Relaxed crystal structures

TlCuBrCl2 (I4/mcm), relaxed in r2SCAN+rVV10:
{"group": "I4/mcm", "cell": {"a": 6.918, "c": 9.996}, "sites": [["Tl", "4a", 0, 0, 0.25], ["Cu", "4d", 0, 0.5, 0], ["Br", "4b", 0, 0.5, 0.25], ["Cl", "8h", 0.2269, 0.7269, 0]]}

Tl2CuScCl6 (R3), relaxed in r2SCAN+rVV10:
{"group": "R3", "cell": {"a": 7.138, "c": 17.131}, "sites": [["Sc", "3a", 0, 0, 0], ["Cu", "3a", 0, 0, 0.4238], ["Tl", "3a", 0, 0, 0.252], ["Tl", "3a", 0, 0, 0.7442], ["Cl", "9b", 0.105, 0.3123, 0.0967], ["Cl", "9b", 0.8856, 0.6706, 0.9279]]}

Tl2CuInCl6 (R3), relaxed in r2SCAN+rVV10:
{"group": "R3", "cell": {"a": 7.161, "c": 17.256}, "sites": [["In", "3a", 0, 0, 0], ["Cu", "3a", 0, 0, 0.4214], ["Tl", "3a", 0, 0, 0.2517], ["Tl", "3a", 0, 0, 0.744], ["Cl", "9b", 0.1053, 0.314, 0.0986], ["Cl", "9b", 0.8825, 0.6638, 0.9285]]}

Tl2YCuCl6 (R3), relaxed in r2SCAN+rVV10:
{"group": "R3", "cell": {"a": 7.317, "c": 17.355}, "sites": [["Y", "3a", 0, 0, 0], ["Cu", "3a", 0, 0, 0.4293], ["Tl", "3a", 0, 0, 0.2529], ["Tl", "3a", 0, 0, 0.7326], ["Cl", "9b", 0.0961, 0.322, 0.0975], ["Cl", "9b", 0.8972, 0.6595, 0.9253]]}

Tl2CuRhCl6 (R3), relaxed in r2SCAN+rVV10:
{"group": "R3", "cell": {"a": 6.965, "c": 16.965}, "sites": [["Rh", "3a", 0, 0, 0], ["Cu", "3a", 0, 0, 0.3994], ["Tl", "3a", 0, 0, 0.2387], ["Tl", "3a", 0, 0, 0.7482], ["Cl", "9b", 0.1191, 0.3075, 0.0871], ["Cl", "9b", 0.8732, 0.6852, 0.9227]]}

Tl2CuAlCl6 (R3), relaxed in r2SCAN+rVV10:
{"group": "R3", "cell": {"a": 6.956, "c": 17.002}, "sites": [["Al", "3a", 0, 0, 0], ["Cu", "3a", 0, 0, 0.4118], ["Tl", "3a", 0, 0, 0.2489], ["Tl", "3a", 0, 0, 0.7546], ["Cl", "9b", 0.1242, 0.303, 0.0949], ["Cl", "9b", 0.8647, 0.6811, 0.9329]]}

Tl2CuRhCl6 (I4/m), relaxed in r2SCAN+rVV10:
{"group": "I4/m", "cell": {"a": 6.768, "c": 9.73}, "sites": [["Tl", "4d", 0, 0.5, 0.25], ["Cu", "2a", 0, 0, 0], ["Rh", "2b", 0, 0, 0.5], ["Cl", "4e", 0, 0, 0.2558], ["Cl", "8h", 0.2337, 0.2715, 0]]}

Tl2CuIrCl6 (R3), relaxed in r2SCAN+rVV10:
{"group": "R3", "cell": {"a": 6.963, "c": 17.016}, "sites": [["Ir", "3a", 0, 0, 0], ["Cu", "3a", 0, 0, 0.3954], ["Tl", "3a", 0, 0, 0.237], ["Tl", "3a", 0, 0, 0.7462], ["Cl", "9b", 0.1194, 0.3073, 0.0863], ["Cl", "9b", 0.8726, 0.6844, 0.9224]]}

Tl2CuRhCl6 (R3), relaxed in r2SCAN:
{"group": "R3", "cell": {"a": 7.022, "c": 17.387}, "sites": [["Rh", "3a", 0, 0, 0], ["Cu", "3a", 0, 0, 0.3969], ["Tl", "3a", 0, 0, 0.2367], ["Tl", "3a", 0, 0, 0.7365], ["Cl", "9b", 0.1212, 0.3086, 0.0846], ["Cl", "9b", 0.874, 0.6877, 0.9243]]}

Tl2CuRhCl6 (I4/m), relaxed in r2SCAN:
{"group": "I4/m", "cell": {"a": 6.674, "c": 10.337}, "sites": [["Tl", "4d", 0, 0.5, 0.25], ["Cu", "2a", 0, 0, 0], ["Rh", "2b", 0, 0, 0.5], ["Cl", "4e", 0, 0, 0.2698], ["Cl", "8h", 0.2103, 0.2886, 0]]}
